Relaxed structures from a DFT study of these cases:
- an O vacancy with 2 N in place of 2 O beside it near the interface of amorphous Al2O3 on amorphous InGaZnO4
- an O vacancy near the interface of amorphous Al2O3 on amorphous InGaZnO4

They can include metastable forms and reference structures, such as a clean host or a free molecule. Learned potentials proposed many of the starting structures, and made any amorphous part.

A periodic cell (Al52Ga20In20N2O155Zn20), relaxed in HSE06:
269
Lattice="11 0 0 0 11 0 0 0 25.6374" pbc="T T T"
O 0.253 9.893 0.206
Ga 8.268 3.724 0.297
O 7.559 9.458 0.257
In 2.57 3.957 0.485
Zn 6.846 0.218 0.624
O 5.689 7.163 0.629
Zn 3.594 0.543 0.711
O 8.96 5.305 1.042
Ga 5.672 5.29 1.081
In 3.575 7.52 1.076
O 1.381 7.692 1.121
In 9.397 9.082 1.089
O 5.852 3.239 1.168
In 10.934 6.119 1.157
O 3.82 5.398 1.302
O 3.067 2.236 1.62
O 9.049 2.66 1.594
Zn 10.962 2.864 1.612
O 3.345 9.765 1.564
O 0.389 0.938 1.702
Zn 1.472 9.657 1.78
O 5.623 0.337 2.17
O 0.873 4.456 2.197
O 9.675 7.503 2.522
Ga 5.8 2.103 2.554
O 8.828 10.504 2.596
O 6.393 5.577 2.861
Zn 8.44 5.769 2.893
Ga 10.399 0.3 3.093
O 4.378 7.724 3.067
Ga 2.896 2.043 3.414
In 4.367 9.916 3.404
Zn 8.828 2.84 3.505
O 0.443 9.719 3.455
O 1.129 6.71 3.703
O 7.14 1.98 3.81
O 4.634 2.709 3.881
Ga 10.805 7.961 3.914
Zn 5.023 4.719 4.019
Ga 1.349 4.858 3.962
O 2.982 0.368 4.09
O 9.246 4.548 4.235
Zn 2.95 7.124 4.251
In 6.105 7.394 4.255
O 6.153 9.469 4.348
O 10.084 1.513 4.4
O 1.69 2.996 4.355
In 7.584 10.956 4.362
O 3.218 5.189 4.569
Zn 1.672 10.191 4.933
O 7.953 6.967 5.023
O 3.059 8.865 5.067
Ga 5.736 2.409 5.498
Zn 0.095 2.759 5.579
O 6.197 4.213 5.557
O 10.707 8.126 5.702
O 0.804 4.84 5.849
O 8.88 10.197 5.797
In 8.254 5.056 5.942
O 6.667 0.958 6.055
O 5.125 6.836 6.068
In 2.757 4.002 6.316
O 4.143 2.32 6.547
Zn 0.33 6.516 6.629
In 8.74 8.254 6.604
O 0.995 10.737 6.676
In 4.007 8.356 6.839
Zn 2.769 0.907 7.007
In 9.91 0.369 7.132
O 1.474 2.484 7.096
O 9.693 2.498 7.097
O 9.461 6.314 7.326
O 4.22 10.444 7.265
Zn 5.622 5.385 7.373
O 1.868 7.632 7.472
O 7.012 8.829 7.714
Ga 0.947 9.211 7.721
O 7.48 4.508 7.806
In 6.439 10.87 7.758
O 3.943 4.49 7.975
O 10.196 9.121 8.312
Ga 4.372 2.725 8.499
O 8.366 0.439 8.566
In 8.043 2.652 8.594
In 0.169 3.011 8.632
O 6.043 1.973 8.682
O 4.219 8.362 8.942
Zn 8.645 5.593 8.998
O 3.287 1.208 9.084
Ga 3.907 10.272 9.139
O 10.91 1.002 9.246
O 5.857 6.085 9.277
O 2.01 9.758 9.253
Zn 2.371 7.704 9.451
In 6.274 8.142 9.528
O 9.551 3.914 9.656
O 5.662 10.457 9.792
O 1.604 3.805 9.879
Ga 9.971 8.194 9.914
Zn 1.597 0.499 9.968
O 8.379 7.266 10.021
O 0.452 7.152 10.089
O 4.424 3.417 10.389
Ga 4.657 5.277 10.364
In 9.372 0.392 10.522
Zn 6.065 1.328 10.574
O 7.972 1.921 10.7
O 3.069 6.399 10.69
In 1.119 5.476 10.995
Ga 2.785 2.948 11.062
O 9.94 9.52 11.248
O 2.061 1.375 11.614
O 5.985 8.238 11.654
Zn 7.549 6.757 11.814
In 9.092 3.274 11.882
O 3.504 9.3 11.928
Ga 4.224 7.481 12.002
O 7.791 4.894 12.066
O 5.11 5.818 12.087
O 5.464 1.004 12.336
O 10.832 4.432 12.268
O 10.162 1.242 12.376
Zn 5.336 10.073 12.427
O 2.52 4.169 12.46
Ga 0.897 1.118 13.008
Ga 9.948 8.97 13.043
O 8.436 7.938 13.111
Al 1.051 4.052 13.445
Ga 2.351 9.05 13.372
Zn 4.016 4.983 13.5
O 0.586 8.096 13.463
O 3.267 7.333 13.596
Ga 6.104 2.054 13.677
Al 7.166 4.479 13.655
N 7.951 2.685 13.763
O 5.518 3.792 13.829
O 1.405 10.636 13.897
O 0.929 2.517 14.198
O 6.346 9.865 14.165
Ga 7.025 8.084 14.316
O 1.23 5.369 14.495
O 9.562 10.074 14.48
In 9.073 1.179 14.713
N 7.258 5.952 14.741
Al 0.687 6.982 14.881
O 3.078 9.289 15.146
O 5.356 1.423 15.323
O 3.99 5.706 15.413
Al 3.622 7.569 15.449
O 5.515 7.651 15.47
O 10.104 7.276 15.619
Al 6.136 10.842 15.643
Al 1.84 10.412 15.696
O 2.92 3.397 15.809
Al 5.719 5.763 15.858
Al 8.522 6.46 15.984
Al 9.724 9.053 15.952
Al 1.227 2.524 16.056
Al 2.303 5.104 16.063
O 1.956 7.023 16.088
O 7.786 0.246 16.214
O 10.362 1.968 16.173
O 8.001 8.322 16.158
O 2.074 1.008 16.292
Al 4.514 2.753 16.325
O 0.344 9.668 16.418
O 0.532 4.154 16.615
O 5.713 4.096 16.678
Al 9.793 3.472 16.94
O 8.83 4.992 16.914
O 5.455 9.817 16.892
Al 6.349 8.22 17.038
O 8.021 2.725 17.302
O 6.703 6.372 17.377
O 3.997 7.714 17.425
Al 7.236 4.265 17.569
O 2.601 10.175 17.688
Al 7.864 1.07 17.792
O 4.235 1.919 17.863
O 2.525 5.197 17.855
Al 4.094 9.379 17.91
Al 2.568 1.053 18.141
Al 0.86 9.547 18.141
O 1.396 2.449 18.198
Al 2.669 6.883 18.288
Al 1.102 4.283 18.502
O 1.308 7.932 18.64
O 10.104 9.023 18.63
O 6.454 0.503 18.677
O 10.134 3.386 18.706
O 9.306 0.755 18.769
O 6.748 8.473 18.753
O 0.014 5.665 18.883
O 0.76 0.12 18.988
Al 10.85 1.746 18.969
Al 7.18 6.736 19.156
O 7.457 4.7 19.291
Al 10.65 7.367 19.311
Al 5.078 1.491 19.436
Al 9.4 4.973 19.385
O 8.904 6.751 19.356
O 4.521 9.349 19.66
Al 9.461 10.255 19.713
O 3.335 0.848 19.841
Al 6.348 9.948 19.831
O 3.413 6.737 19.925
O 1.828 4.217 20.298
O 5.91 6.348 20.333
O 5.944 2.787 20.422
O 7.959 10.167 20.541
O 0.412 1.84 20.664
Al 4.799 7.732 20.734
Al 6.09 4.593 20.791
Al 0.928 0.105 20.853
O 5.531 0.35 20.894
O 2.055 9.719 20.9
Al 2.903 5.452 21.001
O 0.067 7.402 21.036
Al 3.734 10.464 20.96
O 9.743 4.665 21.066
O 10.382 10.318 21.176
Al 1.326 3.024 21.5
O 6.172 8.755 21.453
O 4.323 4.544 21.606
Al 6.551 1.648 21.802
Al 1.645 8.115 21.79
Al 0.054 5.743 21.9
O 3.599 8.206 22.015
O 8.213 2.315 22.246
O 1.83 6.252 22.153
Al 7.559 9.586 22.158
O 7.141 4.842 22.294
Al 8.792 4.142 22.449
O 2.684 2.399 22.502
O 0.989 0.336 22.654
O 0.514 4.005 22.675
O 3.843 10.902 22.759
Al 4.111 3.36 22.91
O 6.968 0.086 23.01
O 9.007 9.034 23.037
Al 10.559 10.166 22.956
O 5.589 2.417 23.101
O 9.793 5.902 23.181
O 0.707 8.751 23.292
Al 2.462 0.818 23.354
O 4.999 6.411 23.591
Al 4.133 7.883 23.637
Al 6.547 5.745 23.713
Al 5.328 10.805 23.717
Al 9.263 7.429 23.81
Al 8.652 1.669 23.86
O 9.94 0.492 24.202
O 9.289 3.497 24.178
O 7.556 7.137 24.198
O 5.361 9.104 24.241
Al 0.069 3.929 24.337
O 4.042 3.486 24.671
O 2.821 8.034 24.766
O 2.159 0.541 25.018
Al 5.697 2.658 24.997
Al 1.028 8.352 25.026
O 6.675 4.582 25.076
O 5.164 0.824 25.156
O 7.468 1.94 25.166
O 0.983 5.118 25.237
Al 6.554 8.206 25.203
O 0.537 2.554 25.319
O 10.23 7.653 25.277
Al 0.43 0.73 25.486

A periodic cell (Al52Ga20In20N2O155Zn20), relaxed in HSE06:
269
Lattice="11 0 0 0 11 0 0 0 25.6374" pbc="T T T"
O 0.239 9.892 0.216
Ga 8.248 3.714 0.3
O 7.549 9.448 0.262
In 2.558 3.959 0.486
Zn 6.827 0.21 0.595
O 5.673 7.162 0.62
Zn 3.57 0.541 0.695
O 8.951 5.299 1.029
Ga 5.668 5.293 1.078
In 10.926 6.114 1.141
In 3.564 7.517 1.075
O 1.371 7.689 1.114
In 9.389 9.071 1.095
O 5.863 3.237 1.172
O 3.815 5.395 1.304
O 3.071 2.233 1.612
O 9.039 2.659 1.602
Zn 10.955 2.869 1.618
O 3.353 9.761 1.557
O 0.387 0.943 1.705
Zn 1.478 9.651 1.769
O 5.647 0.329 2.167
O 0.879 4.465 2.197
O 9.698 7.486 2.528
Ga 5.83 2.092 2.555
O 8.855 10.477 2.622
O 6.407 5.582 2.855
Zn 8.453 5.753 2.885
Ga 10.424 0.285 3.103
O 4.391 7.725 3.071
Ga 2.923 2.038 3.407
In 4.401 9.912 3.389
Zn 8.849 2.825 3.522
O 0.48 9.712 3.459
O 1.181 6.718 3.716
O 7.161 1.96 3.824
O 4.661 2.695 3.883
Ga 10.838 7.953 3.912
Zn 5.066 4.697 4.022
Ga 1.399 4.866 3.957
O 3.02 0.36 4.077
O 9.268 4.544 4.228
O 1.724 3.005 4.339
Zn 2.989 7.137 4.294
In 6.119 7.385 4.267
O 10.115 1.497 4.412
O 6.177 9.456 4.351
In 7.607 10.935 4.376
O 3.271 5.194 4.582
Zn 1.726 10.175 4.925
O 7.969 6.975 5.041
O 3.126 8.868 5.121
Ga 5.782 2.389 5.501
O 6.247 4.19 5.543
Zn 0.14 2.776 5.562
O 10.751 8.135 5.7
O 8.9 10.187 5.821
O 0.866 4.85 5.853
In 8.271 5.054 5.933
O 6.682 0.921 6.07
O 5.181 6.843 6.119
In 2.82 4.014 6.329
O 4.193 2.324 6.568
Zn 0.386 6.53 6.616
In 8.775 8.252 6.627
O 1.067 10.746 6.662
In 4.072 8.359 6.905
Zn 2.824 0.907 7.034
O 9.718 2.522 7.048
In 9.966 0.399 7.092
O 1.534 2.494 7.079
O 9.512 6.317 7.296
O 4.301 10.438 7.333
Zn 5.677 5.431 7.439
O 1.935 7.633 7.505
Ga 1.027 9.227 7.711
O 7.483 4.552 7.814
In 6.51 10.85 7.802
O 7.099 8.809 7.857
O 4.013 4.5 8.003
O 10.276 9.127 8.293
O 8.428 0.472 8.543
Ga 4.439 2.725 8.514
In 8.088 2.695 8.605
In 0.21 3.03 8.587
O 6.095 1.953 8.713
Zn 8.732 5.603 8.956
O 4.29 8.361 9.032
O 3.351 1.215 9.117
O 10.986 1.001 9.154
Ga 3.974 10.273 9.202
O 2.067 9.767 9.258
O 5.911 6.125 9.39
Zn 2.43 7.72 9.502
O 9.629 3.96 9.566
In 6.347 8.154 9.716
O 1.65 3.784 9.87
Ga 10.089 8.247 9.9
O 5.738 10.413 9.893
Zn 1.63 0.509 9.972
O 8.525 7.262 10.047
O 0.535 7.16 10.13
O 4.46 3.437 10.418
Ga 4.676 5.28 10.392
In 9.443 0.442 10.457
Zn 6.137 1.336 10.627
O 8.018 1.959 10.679
O 3.137 6.394 10.753
In 1.109 5.425 10.979
Ga 2.825 2.913 11.054
O 10.006 9.57 11.22
O 2.151 1.334 11.633
O 7.692 4.811 11.884
Zn 8.354 6.545 11.853
O 3.45 9.306 11.93
O 5.926 8.238 11.983
In 9.003 3.16 12.117
Ga 4.176 7.474 12.081
O 10.288 1.31 12.188
O 5.088 5.733 12.218
O 5.41 1.086 12.345
O 10.686 4.522 12.281
O 2.393 4.139 12.427
Zn 5.2 10.188 12.477
Ga 0.924 1.134 12.989
Ga 9.991 9.042 13.02
Al 6.487 4.978 13.139
O 8.514 7.959 13.055
Al 0.912 4.048 13.426
O 0.59 8.104 13.394
Ga 2.302 9.068 13.371
Zn 3.76 4.885 13.62
O 3.189 7.318 13.614
Ga 6.152 2.076 13.724
O 5.386 3.747 13.727
N 7.982 2.451 13.817
Ga 6.754 8.059 13.906
O 1.34 10.643 13.903
O 6.306 9.901 14.148
O 0.835 2.521 14.197
O 1.227 5.361 14.443
N 7.064 6.092 14.486
O 9.565 10.054 14.486
Al 0.671 6.976 14.8
In 9.045 1.072 14.86
O 3.017 9.295 15.137
O 5.329 1.431 15.34
O 3.907 5.712 15.424
O 10.062 7.235 15.448
O 5.421 7.696 15.443
Al 3.55 7.582 15.482
Al 6.1 10.844 15.645
Al 8.432 6.485 15.724
Al 1.783 10.406 15.713
O 2.872 3.405 15.784
Al 5.642 5.817 15.814
Al 9.684 8.978 15.918
Al 1.183 2.526 16.069
Al 2.209 5.109 16.078
O 1.868 7.021 16.066
O 8.026 8.271 16.178
O 7.737 0.184 16.295
O 2.033 1.009 16.286
O 10.353 1.951 16.257
Al 4.47 2.755 16.317
O 0.293 9.63 16.421
O 5.668 4.11 16.579
O 0.487 4.18 16.576
O 8.719 4.98 16.637
Al 9.73 3.506 16.883
Al 6.378 8.249 16.945
O 5.408 9.817 16.878
O 7.974 2.729 17.286
O 6.636 6.359 17.295
O 3.893 7.707 17.416
Al 7.195 4.293 17.459
O 2.561 10.171 17.681
Al 7.803 1.087 17.824
O 4.182 1.944 17.868
O 2.455 5.202 17.862
Al 4.059 9.363 17.896
Al 2.517 1.054 18.139
Al 0.814 9.542 18.147
O 1.357 2.475 18.176
Al 2.608 6.881 18.313
Al 1.027 4.297 18.501
O 6.39 0.508 18.685
O 10.084 3.428 18.659
O 1.254 7.931 18.66
O 6.686 8.463 18.703
O 10.071 9.034 18.663
O 9.25 0.782 18.794
Al 10.795 1.768 18.92
O 10.94 5.682 18.866
O 0.723 0.142 18.957
Al 7.127 6.727 19.085
O 7.434 4.712 19.198
Al 10.586 7.379 19.323
Al 5.025 1.496 19.438
Al 9.34 4.985 19.403
O 8.842 6.759 19.377
O 4.477 9.344 19.651
Al 9.414 10.272 19.714
O 3.285 0.849 19.842
Al 6.302 9.934 19.806
O 3.369 6.733 19.935
O 1.765 4.238 20.301
O 5.869 6.334 20.286
O 5.916 2.791 20.416
O 7.908 10.161 20.525
O 0.366 1.861 20.625
Al 4.766 7.724 20.718
Al 0.886 0.126 20.828
Al 6.045 4.595 20.774
O 5.483 0.348 20.897
O 2.004 9.726 20.889
Al 2.86 5.451 21.01
O 0.026 7.393 21.046
Al 3.69 10.455 20.955
O 9.708 4.652 21.069
O 10.339 10.343 21.172
O 6.139 8.737 21.436
Al 1.284 3.022 21.489
O 4.286 4.542 21.601
Al 6.519 1.642 21.793
Al 1.608 8.12 21.783
Al 0.025 5.736 21.904
O 3.566 8.221 22.003
Al 7.522 9.575 22.142
O 8.181 2.312 22.245
O 1.798 6.259 22.167
O 7.106 4.843 22.275
O 2.652 2.406 22.493
Al 8.755 4.137 22.451
O 0.951 0.365 22.631
O 0.482 4.001 22.675
O 3.802 10.898 22.758
Al 4.083 3.357 22.906
Al 10.529 10.177 22.945
O 6.938 0.079 22.999
O 8.977 9.034 23.024
O 5.561 2.413 23.096
O 9.762 5.896 23.183
Al 2.426 0.823 23.341
O 0.684 8.771 23.288
O 4.973 6.417 23.571
Al 4.109 7.892 23.623
Al 6.519 5.746 23.7
Al 5.296 10.807 23.703
Al 9.239 7.431 23.801
Al 8.631 1.666 23.854
O 9.917 0.488 24.204
O 9.263 3.49 24.177
O 7.532 7.136 24.188
O 5.343 9.106 24.233
Al 0.044 3.924 24.337
O 4.023 3.484 24.669
O 2.803 8.039 24.762
O 2.131 0.54 25.007
Al 5.679 2.659 24.992
Al 1.012 8.359 25.018
O 5.143 0.823 25.149
O 6.652 4.58 25.064
O 7.449 1.934 25.163
O 0.97 5.11 25.229
Al 6.537 8.209 25.194
O 0.51 2.552 25.323
O 10.214 7.655 25.268
Al 0.407 0.729 25.489

A periodic cell (Al52Ga20In20O158Zn20), relaxed in r2SCAN:
270
Lattice="11 0 0 0 11 0 0 0 25.6374" pbc="T T T"
O 7.586 9.491 0.249
Ga 8.296 3.745 0.325
O 0.284 9.93 0.26
In 2.576 3.96 0.508
Zn 6.923 0.254 0.674
Zn 3.549 0.553 0.69
O 5.73 7.192 0.673
Ga 5.704 5.309 1.094
O 8.993 5.315 1.099
In 3.601 7.527 1.075
O 1.407 7.729 1.133
In 9.424 9.1 1.081
O 5.862 3.23 1.197
In 10.965 6.152 1.17
O 3.849 5.4 1.323
O 9.064 2.651 1.63
Zn 10.967 2.893 1.645
O 3.376 9.816 1.598
O 3.09 2.214 1.651
O 0.413 0.978 1.764
Zn 1.498 9.653 1.836
O 0.937 4.454 2.183
O 5.854 0.293 2.361
O 9.664 7.531 2.544
O 8.843 10.573 2.543
Ga 5.851 2.116 2.597
O 6.428 5.549 2.883
Zn 8.479 5.789 2.96
Ga 10.415 0.304 3.141
O 4.363 7.704 3.081
Ga 2.882 2.025 3.445
Zn 8.896 2.843 3.544
O 0.445 9.719 3.492
In 4.344 9.884 3.479
O 1.096 6.712 3.669
O 7.19 2.085 3.873
O 4.633 2.688 3.906
Zn 5.04 4.692 4.001
Ga 1.355 4.871 3.955
Ga 10.78 7.969 3.96
O 2.967 0.36 4.159
Zn 2.917 7.12 4.226
In 7.457 10.917 4.205
O 9.392 4.538 4.256
In 6.095 7.322 4.307
O 1.688 3.004 4.404
O 6.099 9.379 4.449
O 10.144 1.459 4.543
O 3.241 5.194 4.543
O 7.978 6.886 5.049
Zn 1.656 10.172 5.003
O 3.004 8.817 5.102
Ga 5.75 2.41 5.517
O 6.206 4.218 5.58
O 8.812 10.114 5.625
Zn 0.112 2.961 5.668
O 10.722 8.128 5.754
O 0.859 4.916 5.859
O 6.559 0.855 5.956
In 8.363 4.972 5.989
O 5.093 6.81 6.129
In 2.793 4.046 6.312
O 4.131 2.365 6.583
In 8.748 8.241 6.644
In 9.851 0.55 6.686
Zn 0.356 6.542 6.73
O 0.927 10.752 6.707
In 3.898 8.281 6.921
O 9.693 2.671 7.022
Zn 2.716 0.91 7.058
O 1.511 2.6 7.223
Zn 5.749 5.409 7.343
O 4.138 10.381 7.271
O 9.497 6.266 7.381
O 1.811 7.64 7.614
In 6.438 10.808 7.701
O 7.475 4.487 7.839
O 7.039 8.763 7.79
Ga 0.861 9.252 7.83
O 3.965 4.567 8.02
O 8.465 0.42 8.302
Ga 4.397 2.644 8.506
O 10.149 8.95 8.451
O 6.088 1.927 8.583
In 8.108 2.589 8.55
In 0.319 3.071 8.862
Zn 8.668 5.504 9.03
O 4.164 8.302 9.049
O 3.29 1.161 9.065
O 10.985 1.042 9.226
Ga 3.873 10.226 9.161
O 5.845 6.081 9.35
O 1.946 9.743 9.325
In 6.297 8.127 9.634
O 9.553 3.834 9.675
Zn 2.281 7.692 9.672
O 5.662 10.467 9.718
Ga 4.307 5.236 9.798
Zn 1.614 0.508 10.047
Ga 9.963 7.954 10.016
O 1.769 3.918 10.225
O 8.348 7.036 10.183
In 9.436 0.17 10.293
O 4.496 3.431 10.283
O 0.488 6.969 10.315
Zn 6.075 1.303 10.516
O 7.976 1.681 10.581
O 3.235 6.318 10.875
O 9.711 9.338 11.235
Ga 3.006 2.913 11.296
In 0.974 5.37 11.542
O 2.128 1.355 11.645
O 5.894 8.6 11.675
O 3.35 9.325 11.801
In 9.083 2.886 11.858
Zn 7.62 6.311 11.951
Ga 4.258 7.544 11.991
O 5.115 1.187 12.145
O 10.202 0.957 12.207
O 10.819 3.83 12.341
Zn 5.056 10.299 12.314
O 7.999 4.568 12.431
O 5.68 6.45 12.754
O 3.576 3.478 12.939
Ga 0.872 1.174 12.963
Ga 9.745 8.902 13.04
O 8.268 7.754 13.212
O 0.519 8.213 13.309
Ga 2.278 9.108 13.307
Zn 4.55 5.064 13.511
O 3.23 7.376 13.529
Ga 5.004 2.309 13.562
O 1.001 5.5 13.649
O 8.104 2.244 13.72
Ga 6.496 8.141 13.675
O 1.454 10.707 13.902
O 6.117 9.966 14.003
O 5.927 3.753 14.136
Al 0.062 4.041 14.135
Al 7.717 4.026 14.11
O 0.775 2.404 14.3
O 9.524 9.964 14.531
Al 0.749 6.953 14.56
In 9.247 1.038 14.883
O 9.436 4.116 14.918
O 7.372 5.559 15.119
O 3.084 9.25 15.11
O 5.087 1.419 15.257
O 4.087 5.694 15.398
O 10.226 7.173 15.421
Al 3.632 7.529 15.38
O 5.69 7.592 15.36
Al 6.047 10.909 15.505
Al 1.891 10.413 15.66
O 3.026 3.374 15.836
O 1.955 6.808 15.793
Al 8.705 6.394 15.949
Al 9.841 8.896 15.938
O 0.674 4.261 16.021
Al 5.773 5.734 15.958
Al 1.351 2.51 16.064
Al 2.436 5.049 16.086
O 7.666 0.345 16.163
O 2.146 0.979 16.31
Al 4.557 2.748 16.435
O 8.25 8.158 16.361
O 0.417 9.62 16.387
O 10.459 1.918 16.472
Al 9.753 3.621 16.698
O 5.516 9.78 16.782
O 5.67 4.103 16.869
Al 6.557 8.252 16.933
O 8.026 2.84 17.218
O 8.904 5.194 17.265
O 3.909 7.683 17.323
O 6.584 6.396 17.48
Al 7.817 1.164 17.742
Al 7.236 4.364 17.665
O 2.687 10.162 17.71
Al 4.175 9.333 17.839
O 4.243 1.896 17.931
O 2.477 5.211 17.865
O 1.489 2.589 18.057
Al 0.933 9.573 18.116
Al 2.573 1.044 18.152
Al 2.696 6.88 18.351
O 10.283 3.53 18.51
O 1.34 7.946 18.604
O 6.445 0.565 18.675
O 9.268 0.818 18.713
Al 10.838 1.806 18.656
Al 1.131 4.311 18.681
O 6.778 8.561 18.714
O 10.18 9.103 18.66
O 0.828 0.222 18.834
O 0.093 5.754 18.945
Al 7.194 6.84 19.179
Al 9.422 5.062 19.261
Al 10.665 7.45 19.34
O 7.466 4.716 19.386
O 8.918 6.845 19.428
Al 5.067 1.524 19.491
O 4.539 9.358 19.633
Al 9.444 10.338 19.678
Al 6.361 10.003 19.802
O 3.278 0.895 19.915
O 3.445 6.743 19.958
O 1.879 4.242 20.366
O 5.943 6.41 20.372
O 0.418 1.939 20.456
O 5.944 2.811 20.474
O 7.961 10.239 20.544
Al 0.958 0.221 20.727
Al 4.827 7.778 20.743
Al 6.149 4.638 20.799
O 5.522 0.364 20.901
O 2.034 9.763 20.864
O 9.771 4.698 20.983
Al 3.729 10.472 20.963
Al 2.945 5.482 21.078
O 0.088 7.482 21.064
O 10.412 10.425 21.11
Al 1.294 2.998 21.497
O 6.191 8.792 21.465
O 4.375 4.594 21.661
Al 6.574 1.665 21.824
Al 1.651 8.181 21.795
Al 0.056 5.778 21.85
O 3.609 8.266 22.016
O 1.829 6.291 22.181
Al 7.578 9.627 22.153
O 8.244 2.345 22.259
O 7.176 4.864 22.323
Al 8.85 4.189 22.41
O 0.994 0.5 22.545
O 2.698 2.464 22.516
O 0.46 3.987 22.665
O 3.849 10.928 22.784
Al 4.142 3.384 22.933
Al 10.598 10.264 22.886
O 6.975 0.115 23.027
O 9.051 9.088 23.005
O 5.603 2.404 23.147
O 9.793 5.936 23.135
Al 2.464 0.868 23.325
O 0.763 8.886 23.296
O 5.025 6.456 23.634
Al 4.152 7.929 23.64
Al 6.577 5.772 23.729
Al 9.285 7.473 23.778
Al 5.338 10.841 23.754
Al 8.688 1.719 23.877
O 9.99 0.538 24.207
O 9.306 3.537 24.213
O 7.586 7.174 24.209
Al 0.089 3.951 24.348
O 5.371 9.136 24.269
O 4.061 3.49 24.704
O 2.837 8.074 24.773
O 2.142 0.553 24.987
Al 5.711 2.656 25.037
Al 1.05 8.414 25.024
O 6.696 4.614 25.115
O 5.19 0.821 25.244
O 7.497 1.957 25.194
O 1.002 5.159 25.228
O 10.271 7.682 25.248
Al 6.573 8.234 25.217
O 0.569 2.59 25.363
Al 0.436 0.759 25.523
